Relaxed structures from a DFT study of Ga on Sn's site in free-standing monolayer 1T-SnSe2

They can include metastable forms and reference structures, such as a clean host or a free molecule. Learned potentials proposed many of the starting structures, and made any amorphous part.

A slab (GaSe72Sn35, charge +2, net moment 1 μB), relaxed in rev-vdW-DF2:
108
Lattice="23.0873 0 0 -11.5437 19.9942 0 0 0 19" pbc="T T F"
Se 17.196 1.181 7.718
Se 9.627 14.295 7.73
Se 21.148 1.168 7.777
Se 11.591 17.721 7.789
Se 1.972 1.132 7.861
Se 5.784 1.105 7.894
Se 9.611 1.101 7.916
Se 13.427 1.113 7.878
Se 3.856 4.448 7.887
Se 7.702 4.442 7.895
Se 11.53 4.446 7.899
Se 0.022 4.474 7.896
Se 15.363 4.483 7.877
Se 19.223 4.48 7.867
Se 1.92 7.79 7.938
Se 5.765 7.769 7.911
Se 9.62 7.759 7.9
Se 13.47 7.776 7.926
Se 3.847 11.112 7.939
Se 7.684 11.068 7.882
Se 11.569 11.061 7.888
Se 1.925 14.438 7.949
Se 5.779 14.441 7.889
Se 13.495 14.403 7.885
Se -7.656 17.768 7.913
Se 0.003 17.763 7.943
Se 3.854 17.77 7.887
Se 7.783 17.815 7.854
Se -1.924 7.786 7.957
Se 17.315 7.791 7.953
Se -3.843 11.111 7.987
Se -0.003 11.111 7.973
Se 15.405 11.099 7.962
Se -5.762 14.432 7.973
Se -1.923 14.433 7.98
Se -3.838 17.755 7.952
Ga 11.54 19.988 8.615
Sn 19.039 0.13 9.202
Sn 9.636 16.418 9.213
Sn 15.332 0.005 9.449
Sn -1.951 3.411 9.426
Sn 17.271 3.392 9.441
Sn -9.563 16.594 9.445
Sn 3.906 -0.001 9.492
Sn 5.789 3.338 9.488
Sn 9.616 3.33 9.51
Sn 13.445 3.341 9.486
Sn 1.955 3.378 9.481
Sn -3.857 6.703 9.546
Sn 0.005 6.697 9.545
Sn 3.854 6.677 9.517
Sn 7.695 6.657 9.509
Sn 11.538 6.658 9.517
Sn 15.379 6.677 9.535
Sn 5.765 9.98 9.522
Sn 9.619 9.967 9.492
Sn 13.476 9.973 9.543
Sn 3.841 13.323 9.538
Sn 7.674 13.269 9.456
Sn 11.576 13.256 9.457
Sn 5.753 16.647 9.483
Sn 1.918 16.653 9.539
Sn -3.832 19.988 9.527
Sn -0.015 19.992 9.524
Sn -5.762 9.999 9.586
Sn -1.92 10.007 9.588
Sn 1.924 10.004 9.561
Sn -7.664 13.297 9.563
Sn -3.834 13.322 9.597
Sn 0.001 13.326 9.58
Sn -5.739 16.645 9.564
Sn -1.915 16.653 9.571
Se 19.272 2.122 10.975
Se 15.421 2.209 11.047
Se 7.784 15.613 11
Se 11.474 15.623 10.992
Se 5.873 18.926 10.993
Se 23.082 -0.002 11.116
Se 3.818 2.205 11.08
Se 7.678 2.223 11.113
Se 11.551 2.22 11.112
Se -1.919 5.521 11.133
Se 1.919 5.541 11.128
Se 5.765 5.534 11.109
Se 9.614 5.547 11.115
Se 13.469 5.536 11.117
Se 17.326 5.519 11.122
Se 3.857 8.883 11.144
Se 7.699 8.887 11.112
Se 11.532 8.887 11.122
Se 5.8 12.239 11.117
Se 9.625 12.243 11.057
Se 13.445 12.235 11.136
Se 3.884 15.568 11.127
Se -5.783 18.884 11.142
Se 1.962 18.894 11.116
Se -3.846 8.875 11.187
Se 0.007 8.878 11.174
Se 15.385 8.875 11.166
Se -5.775 12.215 11.196
Se -1.914 12.218 11.198
Se 1.944 12.225 11.167
Se -7.719 15.565 11.152
Se -3.846 15.554 11.187
Se 0.021 15.558 11.171
Se -1.917 18.889 11.152
Se -0.041 2.469 11.271
Se -9.428 18.726 11.282

A slab (GaSe72Sn35, charge +1), relaxed in rev-vdW-DF2:
108
Lattice="23.0873 0 0 -11.5437 19.9942 0 0 0 19" pbc="T T F"
Se 3.96 4.504 7.702
Se 19.146 4.504 7.698
Se 5.806 1.127 7.808
Se 9.64 1.13 7.82
Se 13.465 1.131 7.819
Se 17.299 1.129 7.803
Se 7.743 4.472 7.802
Se 11.552 4.479 7.818
Se 15.362 4.472 7.799
Se -1.91 7.756 7.842
Se 1.926 7.756 7.843
Se 5.796 7.817 7.815
Se 9.638 7.828 7.826
Se 13.466 7.829 7.826
Se 17.308 7.817 7.815
Se -3.82 17.762 7.835
Se 0.008 17.766 7.83
Se 3.837 17.763 7.831
Se 1.931 1.079 7.88
Se 21.174 1.079 7.873
Se 0.009 4.341 7.873
Se -3.828 11.102 7.859
Se 0.007 11.087 7.861
Se 3.843 11.102 7.857
Se 7.707 11.15 7.856
Se 11.553 11.174 7.868
Se 15.399 11.152 7.859
Se -5.741 14.444 7.865
Se -1.909 14.429 7.856
Se 1.923 14.429 7.854
Se 5.759 14.444 7.861
Se 9.631 14.493 7.907
Se 13.474 14.5 7.911
Se -7.647 17.745 7.861
Se 7.666 17.745 7.859
Se 11.552 17.748 7.926
Ga 11.55 19.962 8.876
Sn 2.161 3.422 9.23
Sn 20.945 3.422 9.226
Sn 5.868 3.348 9.401
Sn 17.236 3.347 9.397
Sn 9.653 3.356 9.425
Sn 13.451 3.357 9.423
Sn 3.896 6.712 9.407
Sn 7.732 6.706 9.411
Sn 11.552 6.706 9.428
Sn 15.372 6.706 9.41
Sn 19.209 6.711 9.405
Sn 5.788 10.027 9.448
Sn -1.899 16.662 9.448
Sn 1.917 16.662 9.446
Sn -7.568 19.977 9.417
Sn -3.774 19.983 9.429
Sn 0.009 19.99 9.429
Sn 3.793 19.984 9.425
Sn 7.585 19.98 9.412
Sn 0.008 6.67 9.452
Sn -5.771 10.027 9.45
Sn -1.914 10.004 9.463
Sn 1.93 10.004 9.463
Sn 9.637 10.046 9.454
Sn 13.467 10.047 9.453
Sn -3.828 13.335 9.466
Sn 0.008 13.333 9.462
Sn 3.845 13.336 9.463
Sn -7.671 13.354 9.479
Sn 7.688 13.352 9.476
Sn 11.552 13.388 9.508
Sn -9.555 16.684 9.545
Sn -5.719 16.66 9.466
Sn 5.736 16.66 9.461
Sn 9.573 16.676 9.54
Se 7.725 2.241 11.027
Se 11.553 2.239 11.029
Se 15.381 2.241 11.025
Se 3.845 2.28 10.974
Se 19.26 2.28 10.97
Se -1.915 5.456 10.98
Se 1.931 5.457 10.982
Se 5.79 5.563 10.99
Se 9.629 5.577 11.021
Se 13.476 5.577 11.021
Se 17.315 5.561 10.987
Se -3.833 8.86 11.049
Se 3.849 8.862 11.049
Se 7.706 8.903 11.038
Se 11.553 8.91 11.046
Se 15.399 8.902 11.038
Se -1.879 18.9 11.047
Se 1.9 18.901 11.045
Se 0.008 8.857 11.063
Se -5.742 12.209 11.072
Se -1.908 12.209 11.067
Se 1.925 12.21 11.066
Se 5.758 12.21 11.069
Se 9.626 12.249 11.081
Se 13.478 12.25 11.081
Se -7.617 15.539 11.1
Se 7.632 15.539 11.097
Se -3.81 15.559 11.067
Se 0.01 15.556 11.059
Se 3.828 15.56 11.064
Se 11.552 15.641 11.123
Se -5.658 18.913 11.056
Se 5.676 18.913 11.051
Se -9.139 18.811 11.26
Se 9.167 18.815 11.257
Se 11.545 19.709 11.302

A slab (GaSe72Sn35, net moment 1 μB), relaxed in r2SCAN+rVV10:
108
Lattice="22.8928 0 0 -11.4464 19.8258 0 0 0 19" pbc="T T F"
Se 1.814 1.077 7.935
Se 5.704 1.102 7.877
Se 9.546 1.095 7.893
Se 13.378 1.093 7.934
Se -0.021 4.407 7.942
Se 3.789 4.397 7.904
Se 7.627 4.399 7.878
Se 11.463 4.393 7.896
Se 15.289 4.39 7.942
Se -1.91 7.704 7.949
Se 1.892 7.714 7.927
Se 5.706 7.712 7.891
Se 9.54 7.709 7.873
Se 13.373 7.702 7.895
Se 17.189 7.693 7.933
Se -3.811 11.008 7.923
Se -0.005 11.017 7.937
Se 3.8 11.023 7.921
Se 7.62 11.028 7.891
Se 11.45 11.021 7.877
Se 15.271 11.011 7.891
Se -5.723 14.316 7.885
Se -1.905 14.317 7.918
Se 1.903 14.322 7.937
Se 5.712 14.33 7.927
Se 9.533 14.346 7.903
Se 13.344 14.335 7.875
Se -7.643 17.631 7.861
Se -3.812 17.624 7.886
Se 0.007 17.622 7.924
Se 7.619 17.64 7.942
Se 11.421 17.717 7.934
Se 17.202 1.099 7.973
Se 21.023 1.08 7.98
Se 19.096 4.379 7.972
Se 3.819 17.628 7.95
Sn 3.752 0.011 9.44
Sn 7.625 6.608 9.445
Sn 9.537 9.919 9.445
Sn -5.748 16.536 9.438
Sn 13.313 16.571 9.438
Sn 7.608 0.007 9.455
Sn 11.445 0.001 9.494
Sn 1.881 3.259 9.496
Sn 5.707 3.301 9.459
Sn 9.533 3.303 9.46
Sn 13.361 3.299 9.501
Sn -3.8 6.594 9.536
Sn 0.004 6.594 9.52
Sn 3.806 6.595 9.481
Sn 11.446 6.609 9.452
Sn 15.27 6.605 9.5
Sn -5.725 9.914 9.492
Sn -1.908 9.909 9.515
Sn 1.908 9.909 9.511
Sn 5.722 9.914 9.474
Sn 13.352 9.918 9.459
Sn -3.826 13.222 9.482
Sn -0.003 13.219 9.514
Sn 3.819 13.219 9.511
Sn 7.639 13.233 9.48
Sn 11.441 13.233 9.457
Sn 15.244 13.233 9.454
Sn -1.917 16.528 9.483
Sn 1.911 16.524 9.516
Sn 5.738 16.526 9.52
Sn 9.564 16.567 9.495
Ga -11.445 19.823 9.515
Sn 3.836 19.82 9.537
Sn -1.867 3.257 9.566
Sn 17.192 3.291 9.558
Sn 7.692 19.814 9.566
Se 3.83 2.193 11.049
Se 7.626 2.205 11.032
Se 5.734 5.504 11.038
Se 9.537 5.51 11.029
Se 7.641 8.806 11.031
Se 11.443 8.811 11.028
Se 9.547 12.108 11.037
Se 13.35 12.119 11.03
Se -7.649 15.443 11.023
Se -3.841 15.435 11.046
Se 11.462 15.412 11.048
Se -9.577 18.746 11.027
Se -5.752 18.728 11.024
Se 0.027 2.118 11.069
Se 11.434 2.208 11.058
Se 15.252 2.204 11.105
Se 19.085 2.198 11.139
Se -1.896 5.501 11.114
Se 1.917 5.49 11.073
Se 13.344 5.513 11.06
Se 17.164 5.515 11.104
Se -3.824 8.82 11.091
Se 0.001 8.811 11.092
Se 3.827 8.803 11.063
Se 15.251 8.82 11.057
Se -5.742 12.133 11.052
Se -1.923 12.125 11.079
Se 1.908 12.116 11.086
Se 5.736 12.11 11.063
Se -0.016 15.429 11.08
Se 3.816 15.419 11.092
Se 7.651 15.421 11.073
Se -1.932 18.732 11.054
Se 1.896 18.727 11.092
Se 5.734 18.717 11.115
Se 9.624 18.742 11.069

A slab (GaSe72Sn35, net moment 1 μB), relaxed in rev-vdW-DF2:
108
Lattice="23.0873 0 0 -11.5437 19.9942 0 0 0 19" pbc="T T F"
Se -7.704 17.778 7.85
Se 1.836 1.085 7.913
Se 5.757 1.111 7.866
Se 9.626 1.103 7.881
Se 13.488 1.1 7.91
Se 17.346 1.105 7.939
Se 21.204 1.087 7.948
Se -0.016 4.445 7.916
Se 3.826 4.436 7.89
Se 7.692 4.438 7.868
Se 11.557 4.432 7.877
Se 15.417 4.428 7.911
Se 19.26 4.419 7.938
Se -1.922 7.773 7.928
Se 1.913 7.781 7.914
Se 5.757 7.779 7.885
Se 9.619 7.776 7.863
Se 13.484 7.77 7.876
Se 17.335 7.763 7.909
Se -3.841 11.104 7.912
Se -0.002 11.111 7.929
Se 3.835 11.116 7.915
Se 7.685 11.12 7.884
Se 11.546 11.114 7.867
Se 15.402 11.106 7.879
Se -5.769 14.437 7.879
Se -1.92 14.438 7.914
Se 1.92 14.441 7.93
Se 5.761 14.447 7.915
Se 9.615 14.463 7.889
Se 13.46 14.454 7.864
Se -3.843 17.772 7.88
Se 0.007 17.768 7.913
Se 3.85 17.772 7.93
Se 7.685 17.785 7.917
Se 11.521 17.862 7.913
Sn 3.787 0.01 9.447
Sn 13.428 16.71 9.447
Ga 0 -0.001 9.507
Sn 7.675 0.006 9.471
Sn 11.544 0 9.502
Sn 1.898 3.286 9.498
Sn 5.757 3.329 9.471
Sn 9.616 3.331 9.471
Sn 13.476 3.326 9.498
Sn 17.339 3.319 9.544
Sn -3.831 6.65 9.53
Sn 0.005 6.649 9.522
Sn 3.839 6.65 9.495
Sn 7.691 6.663 9.462
Sn 11.545 6.664 9.46
Sn 15.401 6.661 9.497
Sn -5.772 9.997 9.5
Sn -1.923 9.992 9.525
Sn 1.925 9.992 9.528
Sn 5.772 9.997 9.493
Sn 9.619 10.002 9.461
Sn 13.467 10.002 9.469
Sn -3.857 13.333 9.501
Sn -0.001 13.33 9.534
Sn 3.853 13.331 9.528
Sn 7.704 13.345 9.495
Sn 11.539 13.345 9.47
Sn 15.376 13.344 9.469
Sn -5.794 16.675 9.455
Sn -1.932 16.668 9.502
Sn 1.928 16.664 9.528
Sn 5.787 16.666 9.524
Sn 9.647 16.708 9.498
Sn 3.869 19.987 9.531
Sn -1.883 3.284 9.555
Sn 7.757 19.983 9.556
Se 0.024 2.136 11.089
Se 3.86 2.212 11.081
Se 7.693 2.224 11.069
Se 11.537 2.227 11.087
Se 15.387 2.223 11.12
Se -1.913 5.543 11.133
Se 1.93 5.532 11.103
Se 5.783 5.549 11.076
Se 9.622 5.555 11.064
Se 13.462 5.557 11.084
Se 17.312 5.558 11.12
Se -3.856 8.889 11.119
Se 0 8.88 11.125
Se 3.859 8.875 11.103
Se 7.708 8.879 11.072
Se 11.544 8.884 11.063
Se 15.383 8.89 11.085
Se -5.79 12.232 11.09
Se -1.939 12.224 11.119
Se 1.926 12.217 11.127
Se 5.787 12.215 11.103
Se 9.63 12.212 11.075
Se 13.464 12.221 11.067
Se 11.559 15.546 11.08
Se -7.714 15.575 11.061
Se -3.873 15.565 11.088
Se -0.012 15.56 11.12
Se 3.853 15.554 11.126
Se 7.718 15.556 11.103
Se -9.659 18.906 11.055
Se -5.802 18.888 11.062
Se -1.945 18.893 11.092
Se 1.918 18.889 11.121
Se 5.787 18.88 11.134
Se 9.706 18.905 11.089
Se 19.247 2.217 11.15

A slab (GaSe72Sn35, charge -1), relaxed in rev-vdW-DF2:
108
Lattice="23.0873 0 0 -11.5437 19.9942 0 0 0 19" pbc="T T F"
Se 1.863 1.077 7.927
Se 5.756 1.106 7.908
Se 9.615 1.109 7.906
Se 13.471 1.109 7.906
Se 17.331 1.107 7.909
Se 21.224 1.077 7.93
Se 0 4.445 7.891
Se 3.835 4.432 7.909
Se 7.691 4.44 7.907
Se 11.544 4.441 7.908
Se 15.396 4.441 7.908
Se 19.252 4.431 7.91
Se -1.923 7.776 7.898
Se 1.922 7.776 7.897
Se 5.768 7.772 7.904
Se 9.618 7.776 7.906
Se 13.47 7.776 7.907
Se 17.319 7.773 7.905
Se -3.847 11.108 7.899
Se 0 11.108 7.897
Se 3.847 11.108 7.898
Se 7.696 11.113 7.903
Se 11.544 11.113 7.906
Se 15.391 11.113 7.904
Se -5.77 14.442 7.897
Se -1.923 14.44 7.897
Se 1.923 14.44 7.897
Se 5.771 14.442 7.895
Se 9.624 14.457 7.906
Se 13.464 14.457 7.906
Se -7.693 17.772 7.889
Se -3.848 17.771 7.898
Se 0 17.772 7.899
Se 3.848 17.772 7.897
Se 7.694 17.772 7.889
Se 11.544 17.843 7.927
Ga 0.001 -0.001 9.5
Sn 3.778 0 9.498
Sn 7.672 0 9.5
Sn 11.544 0 9.5
Sn 15.415 0 9.5
Sn 19.308 0.001 9.501
Sn -1.889 3.273 9.503
Sn 1.889 3.273 9.5
Sn 5.751 3.32 9.503
Sn 9.613 3.329 9.505
Sn 13.474 3.329 9.505
Sn 17.336 3.321 9.504
Sn -3.836 6.644 9.5
Sn 0 6.641 9.496
Sn 3.836 6.644 9.5
Sn 7.689 6.661 9.503
Sn 11.544 6.665 9.504
Sn 15.398 6.661 9.505
Sn -5.772 9.997 9.5
Sn -1.924 9.989 9.496
Sn 1.923 9.989 9.495
Sn 5.772 9.997 9.498
Sn 9.62 10.005 9.502
Sn 13.467 10.005 9.503
Sn -3.854 13.334 9.496
Sn 0 13.33 9.495
Sn 3.854 13.333 9.494
Sn -7.707 13.351 9.499
Sn 7.708 13.351 9.497
Sn 11.543 13.353 9.501
Sn -9.655 16.721 9.497
Sn -5.793 16.675 9.495
Sn -1.931 16.666 9.496
Sn 1.93 16.665 9.495
Sn 5.792 16.674 9.494
Sn 9.653 16.722 9.498
Se 0.001 2.151 11.072
Se 3.85 2.222 11.109
Se 7.695 2.223 11.102
Se 11.544 2.222 11.101
Se 15.392 2.223 11.102
Se 19.237 2.222 11.111
Se -1.92 5.538 11.092
Se 1.92 5.538 11.092
Se 5.773 5.553 11.101
Se 9.62 5.555 11.102
Se 13.467 5.555 11.103
Se 17.314 5.553 11.103
Se -3.848 8.882 11.095
Se 0 8.88 11.092
Se 3.848 8.882 11.094
Se 7.696 8.887 11.099
Se 11.543 8.886 11.101
Se 15.391 8.887 11.1
Se -5.776 12.221 11.094
Se -1.925 12.218 11.092
Se 1.926 12.218 11.091
Se 5.776 12.221 11.092
Se 9.621 12.219 11.099
Se 13.466 12.219 11.1
Se 11.543 15.55 11.107
Se -7.709 15.563 11.09
Se -3.853 15.554 11.092
Se 0 15.553 11.092
Se 3.853 15.554 11.091
Se 7.708 15.562 11.089
Se -9.679 18.917 11.07
Se -5.788 18.888 11.091
Se -1.928 18.885 11.095
Se 1.928 18.885 11.095
Se 5.788 18.888 11.091
Se 9.68 18.918 11.071
